Relaxed structures from a DFT study of Ti on Rh's site at the 1/2⟨110⟩ edge dislocation in Rh (Fm-3m)

They can include metastable forms and reference structures, such as a clean host or a free molecule. Learned potentials proposed many of the starting structures, and made any amorphous part.

The defect in the dipole's cell (Rh743Ti), relaxed in PBEsol with the first 508 atoms held:
744
Lattice="41.6992 0 0 0.0692 26.1953 2.3156 0 0 9.2623" pbc="T T T"
Rh 16.78 1.034 0.742
Rh 14 1.176 0.719
Rh 38.925 1.153 0.724
Rh 0.006 1.285 0.7
Rh 11.214 1.309 0.691
Rh 2.791 1.379 0.671
Rh 5.601 1.407 0.656
Rh 8.422 1.389 0.664
Rh 22.491 7.32 0.716
Rh 25.157 7.276 0.715
Rh 27.825 7.275 0.715
Rh 30.493 7.317 0.715
Rh 19.832 7.403 0.717
Rh 33.156 7.396 0.716
Rh 17.188 7.516 0.725
Rh 35.806 7.503 0.72
Rh 38.43 7.634 0.739
Rh 14.578 7.658 0.751
Rh 12.017 7.824 0.811
Rh 41.007 7.792 0.788
Rh 1.848 7.905 0.868
Rh 4.384 7.889 0.949
Rh 9.481 7.899 0.9
Rh 6.939 7.875 0.963
Rh 7.033 3.547 1.344
Rh 12.718 3.399 1.441
Rh 1.308 3.503 1.411
Rh 9.903 3.521 1.391
Rh 4.162 3.551 1.354
Rh 18.252 3.119 1.499
Rh 37.447 3.234 1.481
Rh 15.493 3.253 1.474
Rh 40.213 3.371 1.452
Rh 21.224 9.548 1.485
Rh 23.859 9.484 1.477
Rh 26.498 9.463 1.474
Rh 29.138 9.481 1.477
Rh 31.776 9.541 1.483
Rh 18.597 9.649 1.496
Rh 34.407 9.638 1.492
Rh 15.987 9.783 1.515
Rh 37.022 9.764 1.509
Rh 13.395 9.936 1.548
Rh 39.62 9.91 1.537
Rh 18.775 16.253 1.508
Rh 16.181 16.405 1.539
Rh 36.844 16.389 1.54
Rh 0.509 10.043 1.577
Rh 3.093 10.103 1.615
Rh 5.663 10.103 1.632
Rh 8.229 10.099 1.623
Rh 10.809 10.058 1.59
Rh 13.569 16.535 1.557
Rh 39.457 16.518 1.558
Rh 0.388 16.619 1.567
Rh 10.941 16.633 1.568
Rh 3.026 16.684 1.574
Rh 5.665 16.708 1.577
Rh 8.304 16.691 1.575
Rh 5.607 5.671 1.94
Rh 2.731 5.662 2.002
Rh 8.459 5.662 1.965
Rh 11.401 5.601 2.108
Rh 16.992 5.339 2.244
Rh 35.967 5.327 2.25
Rh 14.24 5.472 2.208
Rh 38.702 5.452 2.223
Rh 41.498 5.583 2.156
Rh 22.575 11.704 2.241
Rh 25.194 11.664 2.229
Rh 27.812 11.662 2.229
Rh 30.432 11.698 2.241
Rh 7.062 25.436 2.25
Rh 19.714 5.225 2.262
Rh 19.958 11.789 2.258
Rh 33.052 11.78 2.257
Rh 17.351 11.916 2.278
Rh 35.662 11.901 2.276
Rh 38.263 12.043 2.299
Rh 14.754 12.065 2.305
Rh 12.157 12.201 2.336
Rh 40.862 12.181 2.328
Rh 17.592 18.531 2.305
Rh 14.976 18.669 2.328
Rh 38.056 18.652 2.33
Rh 1.667 18.846 2.336
Rh 12.33 18.779 2.334
Rh 40.704 18.763 2.335
Rh 4.334 18.893 2.336
Rh 7.002 18.897 2.336
Rh 9.669 18.858 2.336
Rh 15.367 25.154 2.306
Rh 12.598 25.284 2.283
Rh 40.458 25.262 2.287
Rh 1.52 25.368 2.266
Rh 4.286 25.429 2.251
Rh 9.834 25.385 2.261
Rh 1.765 12.274 2.36
Rh 4.365 12.309 2.383
Rh 6.959 12.308 2.386
Rh 9.555 12.281 2.368
Rh 15.391 1.105 3.046
Rh 37.538 1.086 3.05
Rh 12.607 1.247 3.021
Rh 40.314 1.221 3.028
Rh 1.398 1.339 3
Rh 4.191 1.401 2.976
Rh 7.014 1.404 2.972
Rh 9.82 1.358 2.991
Rh 23.824 7.293 3.031
Rh 26.491 7.27 3.03
Rh 29.16 7.291 3.031
Rh 21.16 7.357 3.032
Rh 31.826 7.352 3.031
Rh 34.484 7.447 3.033
Rh 18.507 7.456 3.035
Rh 15.878 7.583 3.05
Rh 37.122 7.566 3.042
Rh 21.312 13.932 3.018
Rh 18.166 0.966 3.069
Rh 13.291 7.742 3.093
Rh 39.725 7.71 3.074
Rh 0.58 7.864 3.14
Rh 18.713 14.05 3.051
Rh 16.117 14.2 3.079
Rh 36.904 14.182 3.078
Rh 13.514 14.338 3.102
Rh 39.507 14.319 3.099
Rh 0.423 14.427 3.116
Rh 10.9 14.44 3.12
Rh 3.044 14.491 3.131
Rh 5.663 14.512 3.139
Rh 8.281 14.496 3.134
Rh 16.527 20.783 3.133
Rh 13.798 20.905 3.111
Rh 39.245 20.887 3.111
Rh 0.26 20.987 3.099
Rh 11.084 21.003 3.098
Rh 2.967 21.057 3.092
Rh 5.671 21.086 3.089
Rh 8.376 21.067 3.091
Rh 3.115 7.908 3.229
Rh 10.748 7.88 3.169
Rh 5.66 7.875 3.282
Rh 8.213 7.888 3.255
Rh 2.727 3.541 3.696
Rh 5.598 3.55 3.658
Rh 8.47 3.543 3.677
Rh 11.318 3.47 3.736
Rh 16.875 3.184 3.803
Rh 14.108 3.325 3.774
Rh 38.828 3.302 3.783
Rh 41.604 3.441 3.75
Rh 22.541 9.511 3.796
Rh 25.179 9.468 3.791
Rh 27.818 9.467 3.79
Rh 30.457 9.506 3.795
Rh 19.909 9.594 3.805
Rh 33.093 9.586 3.803
Rh 17.29 9.713 3.82
Rh 35.717 9.698 3.815
Rh 38.323 9.835 3.837
Rh 14.689 9.859 3.846
Rh 17.48 16.331 3.841
Rh 1.567 23.199 3.843
Rh 9.782 23.215 3.841
Rh 4.304 23.256 3.836
Rh 7.043 23.263 3.835
Rh 12.102 10.006 3.884
Rh 40.914 9.983 3.872
Rh 1.802 10.084 3.913
Rh 4.38 10.106 3.942
Rh 6.945 10.101 3.946
Rh 9.517 10.087 3.924
Rh 14.877 16.474 3.865
Rh 38.149 16.457 3.866
Rh 12.256 16.589 3.879
Rh 40.77 16.573 3.879
Rh 1.706 16.656 3.886
Rh 4.346 16.701 3.892
Rh 6.985 16.704 3.892
Rh 9.623 16.667 3.887
Rh 15.274 23.003 3.876
Rh 12.524 23.124 3.856
Rh 40.526 23.104 3.858
Rh 9.921 5.642 4.338
Rh 4.181 5.672 4.271
Rh 7.027 5.668 4.258
Rh 1.252 5.631 4.398
Rh 15.623 5.404 4.545
Rh 12.839 5.542 4.488
Rh 40.089 5.519 4.515
Rh 26.503 11.659 4.543
Rh 21.071 5.178 4.583
Rh 18.355 5.279 4.57
Rh 34.607 5.27 4.573
Rh 37.33 5.388 4.554
Rh 21.266 11.741 4.565
Rh 23.885 11.679 4.55
Rh 29.122 11.675 4.55
Rh 31.743 11.733 4.564
Rh 18.653 11.848 4.583
Rh 34.359 11.836 4.581
Rh 16.052 11.989 4.606
Rh 36.964 11.971 4.602
Rh 13.456 12.138 4.636
Rh 39.562 12.115 4.629
Rh 16.289 18.604 4.635
Rh 13.655 18.728 4.648
Rh 39.378 18.711 4.65
Rh 16.755 25.083 4.633
Rh 13.981 25.221 4.61
Rh 39.076 25.2 4.614
Rh 0.14 25.319 4.592
Rh 11.216 25.34 4.587
Rh 2.901 25.405 4.573
Rh 5.673 25.44 4.565
Rh 8.449 25.417 4.569
Rh 0.464 12.235 4.659
Rh 10.856 12.248 4.668
Rh 3.066 12.298 4.689
Rh 5.662 12.311 4.703
Rh 8.256 12.3 4.695
Rh 0.334 18.808 4.651
Rh 11.001 18.823 4.651
Rh 3 18.874 4.652
Rh 5.669 18.9 4.652
Rh 8.336 18.883 4.652
Rh 0.006 1.285 5.331
Rh 11.214 1.309 5.322
Rh 2.791 1.379 5.302
Rh 5.601 1.407 5.287
Rh 8.422 1.389 5.295
Rh 22.491 7.32 5.347
Rh 25.157 7.276 5.346
Rh 27.825 7.275 5.346
Rh 30.493 7.317 5.347
Rh 19.832 7.403 5.348
Rh 33.156 7.396 5.347
Rh 20.012 13.984 5.35
Rh 16.78 1.034 5.373
Rh 14 1.176 5.35
Rh 38.925 1.153 5.355
Rh 17.188 7.516 5.356
Rh 35.806 7.503 5.351
Rh 38.43 7.634 5.37
Rh 14.578 7.658 5.382
Rh 12.017 7.824 5.443
Rh 41.007 7.792 5.419
Rh 17.415 14.124 5.381
Rh 35.604 14.11 5.38
Rh 14.817 14.272 5.407
Rh 38.204 14.253 5.405
Rh 12.208 14.394 5.427
Rh 40.813 14.378 5.423
Rh 1.733 14.465 5.44
Rh 9.59 14.474 5.443
Rh 15.16 20.847 5.436
Rh 40.603 20.94 5.42
Rh 1.614 21.026 5.41
Rh 9.729 21.04 5.409
Rh 12.44 20.958 5.419
Rh 4.32 21.077 5.406
Rh 7.023 21.083 5.405
Rh 1.848 7.905 5.5
Rh 9.481 7.899 5.531
Rh 4.354 14.506 5.452
Rh 6.972 14.509 5.454
Rh 4.384 7.889 5.58
Rh 6.939 7.875 5.594
Rh 1.308 3.503 6.042
Rh 7.033 3.547 5.975
Rh 9.903 3.521 6.022
Rh 4.162 3.551 5.985
Rh 18.252 3.119 6.13
Rh 37.447 3.234 6.112
Rh 15.493 3.252 6.105
Rh 12.718 3.399 6.072
Rh 40.213 3.371 6.083
Rh 21.224 9.548 6.116
Rh 23.859 9.484 6.108
Rh 26.498 9.463 6.105
Rh 29.138 9.481 6.108
Rh 31.776 9.541 6.114
Rh 18.597 9.649 6.127
Rh 34.407 9.638 6.123
Rh 15.987 9.783 6.147
Rh 37.022 9.764 6.14
Rh 18.775 16.253 6.139
Rh 5.673 23.266 6.15
Rh 13.395 9.936 6.179
Rh 39.62 9.91 6.169
Rh 0.509 10.043 6.208
Rh 3.093 10.103 6.246
Rh 10.809 10.058 6.221
Rh 16.181 16.405 6.17
Rh 36.844 16.389 6.171
Rh 13.569 16.535 6.188
Rh 39.457 16.518 6.189
Rh 0.388 16.619 6.198
Rh 10.941 16.633 6.199
Rh 3.026 16.684 6.205
Rh 5.665 16.708 6.208
Rh 8.304 16.691 6.206
Rh 16.654 22.935 6.205
Rh 39.153 23.047 6.183
Rh 13.897 23.066 6.181
Rh 0.198 23.155 6.166
Rh 2.935 23.233 6.154
Rh 8.413 23.245 6.153
Rh 11.152 23.174 6.163
Rh 5.663 10.103 6.263
Rh 8.229 10.099 6.254
Rh 2.731 5.662 6.633
Rh 5.607 5.671 6.571
Rh 8.459 5.662 6.597
Rh 11.401 5.601 6.739
Rh 14.24 5.472 6.839
Rh 41.498 5.583 6.787
Rh 19.714 5.225 6.893
Rh 16.992 5.339 6.875
Rh 35.967 5.327 6.881
Rh 38.702 5.452 6.854
Rh 22.575 11.704 6.872
Rh 25.194 11.664 6.86
Rh 27.812 11.662 6.861
Rh 30.432 11.698 6.872
Rh 19.958 11.789 6.889
Rh 33.052 11.78 6.888
Rh 17.351 11.916 6.909
Rh 35.662 11.901 6.907
Rh 38.263 12.043 6.93
Rh 14.754 12.065 6.936
Rh 17.592 18.531 6.936
Rh 15.367 25.154 6.937
Rh 12.598 25.284 6.914
Rh 40.458 25.262 6.919
Rh 1.52 25.368 6.897
Rh 4.286 25.429 6.883
Rh 7.062 25.436 6.881
Rh 9.834 25.385 6.892
Rh 12.157 12.201 6.967
Rh 40.862 12.181 6.959
Rh 1.765 12.274 6.991
Rh 4.365 12.309 7.014
Rh 6.959 12.308 7.017
Rh 9.555 12.281 6.999
Rh 14.976 18.669 6.959
Rh 38.056 18.652 6.961
Rh 1.667 18.846 6.967
Rh 12.33 18.779 6.965
Rh 40.704 18.763 6.967
Rh 4.334 18.893 6.967
Rh 7.002 18.897 6.967
Rh 9.669 18.858 6.967
Rh 1.398 1.339 7.631
Rh 4.191 1.401 7.607
Rh 7.014 1.404 7.603
Rh 9.82 1.358 7.622
Rh 21.312 13.932 7.649
Rh 18.166 0.966 7.7
Rh 15.391 1.105 7.677
Rh 37.538 1.086 7.681
Rh 12.607 1.247 7.652
Rh 40.314 1.221 7.659
Rh 23.824 7.293 7.662
Rh 26.491 7.27 7.661
Rh 29.16 7.291 7.662
Rh 21.16 7.357 7.663
Rh 31.826 7.352 7.662
Rh 34.484 7.447 7.663
Rh 18.507 7.456 7.666
Rh 15.878 7.583 7.681
Rh 37.122 7.566 7.673
Rh 13.291 7.742 7.723
Rh 39.725 7.71 7.705
Rh 18.713 14.05 7.682
Rh 16.117 14.2 7.711
Rh 36.904 14.182 7.709
Rh 13.514 14.338 7.733
Rh 39.507 14.319 7.73
Rh 0.423 14.427 7.747
Rh 13.798 20.905 7.742
Rh 39.245 20.887 7.742
Rh 0.26 20.987 7.73
Rh 11.084 21.003 7.729
Rh 2.967 21.057 7.723
Rh 5.671 21.086 7.721
Rh 8.376 21.067 7.722
Rh 0.58 7.864 7.771
Rh 10.748 7.88 7.8
Rh 10.9 14.44 7.751
Rh 3.044 14.491 7.762
Rh 5.663 14.512 7.77
Rh 8.281 14.496 7.765
Rh 16.527 20.783 7.764
Rh 3.115 7.909 7.86
Rh 5.66 7.875 7.913
Rh 8.213 7.888 7.885
Rh 2.727 3.541 8.327
Rh 5.598 3.55 8.288
Rh 8.47 3.543 8.308
Rh 16.874 3.183 8.434
Rh 14.108 3.325 8.405
Rh 38.828 3.302 8.414
Rh 41.604 3.441 8.381
Rh 11.318 3.469 8.366
Rh 22.541 9.511 8.427
Rh 25.179 9.468 8.421
Rh 27.818 9.467 8.421
Rh 30.457 9.506 8.426
Rh 19.909 9.594 8.436
Rh 33.093 9.586 8.434
Rh 35.717 9.698 8.446
Rh 17.29 9.713 8.451
Rh 38.323 9.835 8.468
Rh 14.689 9.859 8.477
Rh 12.102 10.006 8.515
Rh 40.914 9.983 8.503
Rh 1.802 10.084 8.544
Rh 17.48 16.331 8.471
Rh 14.877 16.474 8.496
Rh 38.149 16.457 8.497
Rh 12.256 16.589 8.51
Rh 40.77 16.573 8.51
Rh 1.706 16.656 8.517
Rh 4.346 16.701 8.523
Rh 6.985 16.704 8.523
Rh 9.623 16.667 8.518
Rh 15.274 23.003 8.507
Rh 12.524 23.124 8.487
Rh 40.526 23.104 8.489
Rh 1.567 23.199 8.474
Rh 9.782 23.215 8.472
Rh 4.304 23.256 8.467
Rh 7.043 23.263 8.466
Rh 4.38 10.106 8.573
Rh 6.945 10.101 8.577
Rh 9.517 10.087 8.555
Rh 4.181 5.672 8.902
Rh 7.027 5.668 8.889
Rh 1.251 5.631 9.029
Rh 9.921 5.642 8.969
Rh 12.839 5.542 9.119
Rh 40.089 5.519 9.145
Rh 21.071 5.178 9.214
Rh 18.355 5.279 9.201
Rh 34.607 5.27 9.204
Rh 15.623 5.404 9.176
Rh 37.33 5.388 9.185
Rh 21.266 11.741 9.196
Rh 23.885 11.679 9.181
Rh 26.503 11.659 9.174
Rh 29.122 11.675 9.181
Rh 31.743 11.733 9.195
Rh 18.653 11.848 9.214
Rh 34.359 11.836 9.212
Rh 16.052 11.989 9.237
Rh 36.964 11.971 9.233
Rh 13.981 25.221 9.241
Rh 39.076 25.2 9.245
Rh 0.14 25.319 9.223
Rh 11.216 25.34 9.218
Rh 2.901 25.405 9.204
Rh 5.673 25.44 9.196
Rh 8.449 25.417 9.2
Rh 13.456 12.138 9.266
Rh 39.562 12.115 9.259
Rh 0.464 12.235 9.29
Rh 10.856 12.248 9.299
Rh 3.066 12.298 9.32
Rh 5.662 12.311 9.334
Rh 8.256 12.3 9.326
Rh 16.289 18.604 9.266
Rh 13.655 18.728 9.279
Rh 39.378 18.711 9.28
Rh 0.334 18.808 9.282
Rh 11.001 18.823 9.282
Rh 3 18.874 9.282
Rh 5.669 18.9 9.283
Rh 8.336 18.883 9.282
Rh 16.755 25.083 9.264
Rh 20.012 13.984 9.981
Rh 17.415 14.124 10.012
Rh 35.604 14.11 10.011
Rh 14.817 14.272 10.038
Rh 38.204 14.253 10.035
Rh 1.614 21.026 10.041
Rh 9.729 21.04 10.04
Rh 12.44 20.958 10.05
Rh 4.32 21.078 10.036
Rh 7.023 21.083 10.036
Rh 12.208 14.394 10.057
Rh 40.813 14.378 10.054
Rh 1.733 14.465 10.071
Rh 4.354 14.506 10.083
Rh 6.972 14.509 10.085
Rh 9.59 14.474 10.074
Rh 15.16 20.847 10.066
Rh 40.603 20.94 10.051
Rh 16.654 22.935 10.836
Rh 39.153 23.047 10.813
Rh 13.897 23.066 10.812
Rh 0.198 23.155 10.796
Rh 2.935 23.233 10.785
Rh 8.413 23.245 10.784
Rh 11.152 23.174 10.794
Rh 5.673 23.266 10.781
Rh 36.155 1.02 0.745
Rh 27.862 0.736 0.795
Rh 22.312 0.795 0.787
Rh 25.072 0.751 0.801
Rh 30.641 0.805 0.788
Rh 19.549 0.902 0.765
Rh 33.392 0.895 0.766
Rh 23.943 16.073 1.433
Rh 26.511 16.068 1.422
Rh 29.078 16.065 1.435
Rh 23.74 2.929 1.527
Rh 26.479 2.905 1.529
Rh 29.215 2.931 1.527
Rh 20.998 3.008 1.517
Rh 31.952 3.002 1.517
Rh 34.697 3.11 1.502
Rh 21.362 16.124 1.467
Rh 31.661 16.115 1.47
Rh 34.248 16.244 1.51
Rh 25.235 18.285 2.097
Rh 27.79 18.294 2.097
Rh 22.697 18.273 2.164
Rh 30.326 18.258 2.178
Rh 22.427 5.136 2.271
Rh 25.132 5.09 2.276
Rh 27.836 5.088 2.279
Rh 30.541 5.136 2.273
Rh 33.249 5.216 2.263
Rh 20.16 18.366 2.25
Rh 32.864 18.362 2.256
Rh 35.437 18.519 2.309
Rh 18.144 25.013 2.329
Rh 34.923 25.003 2.33
Rh 37.694 25.136 2.308
Rh 23.72 24.785 2.38
Rh 26.548 24.753 2.388
Rh 29.342 24.77 2.373
Rh 20.929 24.878 2.356
Rh 32.142 24.871 2.351
Rh 23.913 13.874 2.989
Rh 26.507 13.857 2.979
Rh 29.102 13.867 2.991
Rh 31.705 13.924 3.019
Rh 26.471 0.728 3.109
Rh 20.931 0.843 3.092
Rh 23.696 0.759 3.113
Rh 29.249 0.756 3.102
Rh 32.01 0.838 3.094
Rh 34.771 0.955 3.071
Rh 34.306 14.04 3.05
Rh 36.523 20.767 3.13
Rh 19.299 20.646 3.182
Rh 33.761 20.637 3.17
Rh 22.187 20.539 3.314
Rh 30.86 20.535 3.306
Rh 25.122 20.504 3.42
Rh 27.951 20.492 3.424
Rh 25.227 16.064 3.74
Rh 27.793 16.065 3.738
Rh 25.108 2.911 3.846
Rh 27.847 2.908 3.846
Rh 22.369 2.964 3.839
Rh 30.585 2.962 3.839
Rh 19.627 3.06 3.824
Rh 33.324 3.053 3.826
Rh 36.07 3.17 3.808
Rh 22.653 16.088 3.763
Rh 30.37 16.074 3.767
Rh 20.069 16.181 3.804
Rh 32.955 16.173 3.806
Rh 35.545 16.318 3.842
Rh 20.818 22.72 3.943
Rh 32.242 22.712 3.931
Rh 18.037 22.865 3.903
Rh 35.024 22.854 3.904
Rh 37.78 22.986 3.877
Rh 23.662 22.626 3.993
Rh 26.551 22.622 4.015
Rh 29.393 22.624 3.979
Rh 23.963 18.274 4.438
Rh 26.511 18.293 4.405
Rh 21.429 18.302 4.526
Rh 29.064 18.256 4.452
Rh 31.595 18.295 4.533
Rh 23.779 5.109 4.59
Rh 26.484 5.085 4.592
Rh 29.188 5.108 4.591
Rh 31.895 5.174 4.584
Rh 34.145 18.443 4.603
Rh 18.882 18.45 4.597
Rh 36.742 18.589 4.638
Rh 36.31 25.07 4.635
Rh 22.328 24.822 4.684
Rh 25.125 24.766 4.7
Rh 27.951 24.764 4.704
Rh 30.747 24.817 4.677
Rh 19.535 24.943 4.657
Rh 33.528 24.933 4.654
Rh 22.613 13.896 5.318
Rh 25.211 13.863 5.298
Rh 27.804 13.861 5.298
Rh 30.403 13.889 5.319
Rh 25.089 0.736 5.43
Rh 22.313 0.796 5.419
Rh 27.861 0.751 5.414
Rh 30.625 0.791 5.417
Rh 19.55 0.902 5.396
Rh 33.39 0.894 5.398
Rh 36.153 1.02 5.376
Rh 33.006 13.975 5.351
Rh 37.887 20.829 5.434
Rh 32.352 20.572 5.532
Rh 17.904 20.716 5.467
Rh 35.149 20.703 5.464
Rh 20.725 20.583 5.554
Rh 23.656 20.506 5.699
Rh 26.525 20.506 5.744
Rh 29.402 20.508 5.694
Rh 20.998 3.009 6.148
Rh 31.953 3.003 6.149
Rh 34.696 3.11 6.133
Rh 21.361 16.124 6.099
Rh 23.942 16.072 6.064
Rh 26.509 16.07 6.051
Rh 29.079 16.066 6.065
Rh 31.662 16.116 6.102
Rh 34.249 16.244 6.141
Rh 23.739 2.931 6.159
Rh 26.477 2.906 6.162
Rh 29.216 2.933 6.159
Rh 19.424 22.791 6.236
Rh 33.64 22.784 6.233
Rh 36.404 22.921 6.204
Rh 25.054 22.619 6.333
Rh 27.974 22.616 6.332
Rh 22.231 22.66 6.283
Rh 30.871 22.652 6.273
Rh 25.234 18.294 6.728
Rh 27.79 18.286 6.729
Rh 22.695 18.272 6.797
Rh 30.328 18.263 6.809
Rh 22.426 5.138 6.903
Rh 25.132 5.091 6.907
Rh 27.836 5.091 6.908
Rh 30.541 5.136 6.904
Rh 33.25 5.219 6.895
Rh 20.159 18.366 6.881
Rh 32.865 18.361 6.889
Rh 35.437 18.519 6.94
Rh 37.694 25.136 6.94
Rh 23.722 24.79 7.019
Rh 26.538 24.754 7.02
Rh 29.354 24.779 7.007
Rh 20.93 24.877 6.986
Rh 32.139 24.872 6.987
Rh 18.144 25.013 6.96
Rh 34.922 25.002 6.96
Rh 23.912 13.873 7.62
Rh 26.507 13.86 7.611
Rh 29.103 13.868 7.622
Rh 31.705 13.924 7.65
Rh 26.476 0.73 7.747
Rh 20.931 0.844 7.724
Rh 23.701 0.757 7.741
Rh 29.243 0.757 7.74
Rh 32.006 0.837 7.723
Rh 34.771 0.955 7.702
Rh 34.306 14.04 7.681
Rh 19.297 20.645 7.811
Rh 33.753 20.638 7.808
Rh 36.523 20.767 7.761
Rh 30.881 20.533 7.933
Rh 22.203 20.539 7.955
Rh 25.106 20.503 8.054
Rh 27.956 20.494 8.051
Rh 36.07 3.17 8.438
Rh 22.653 16.087 8.395
Rh 25.227 16.068 8.369
Rh 27.793 16.056 8.37
Rh 30.369 16.079 8.397
Rh 20.069 16.181 8.435
Rh 32.955 16.172 8.438
Rh 25.108 2.913 8.475
Rh 27.847 2.909 8.476
Rh 22.369 2.965 8.469
Rh 30.584 2.965 8.469
Rh 19.627 3.061 8.455
Rh 33.324 3.054 8.456
Rh 35.545 16.318 8.473
Rh 18.036 22.864 8.534
Rh 35.024 22.853 8.531
Rh 37.78 22.986 8.508
Rh 23.665 22.631 8.636
Rh 29.394 22.625 8.634
Rh 20.819 22.718 8.569
Rh 32.238 22.716 8.569
Rh 26.556 22.618 8.668
Rh 26.514 18.289 9.03
Rh 23.964 18.275 9.072
Rh 29.057 18.259 9.078
Rh 23.779 5.109 9.221
Rh 26.484 5.084 9.224
Rh 29.188 5.108 9.223
Rh 31.895 5.174 9.215
Rh 21.43 18.301 9.157
Rh 31.592 18.294 9.168
Rh 34.144 18.442 9.234
Rh 18.883 18.45 9.228
Rh 36.742 18.589 9.269
Rh 22.324 24.823 9.32
Rh 25.139 24.764 9.342
Rh 27.951 24.769 9.332
Rh 30.738 24.815 9.319
Rh 19.537 24.942 9.288
Rh 33.53 24.933 9.289
Rh 36.309 25.07 9.265
Rh 22.613 13.895 9.949
Rh 25.211 13.864 9.928
Rh 27.804 13.859 9.93
Rh 30.403 13.89 9.95
Rh 33.006 13.975 9.982
Rh 17.904 20.715 10.098
Rh 35.151 20.701 10.092
Rh 37.887 20.829 10.065
Rh 20.717 20.581 10.18
Rh 32.344 20.577 10.172
Rh 23.666 20.514 10.34
Rh 29.42 20.518 10.315
Rh 26.526 20.509 10.37
Rh 36.402 22.921 10.835
Rh 22.214 22.658 10.911
Rh 30.836 22.657 10.912
Rh 19.425 22.792 10.867
Rh 33.653 22.783 10.862
Rh 25.105 22.624 10.971
Ti 27.972 22.576 10.96
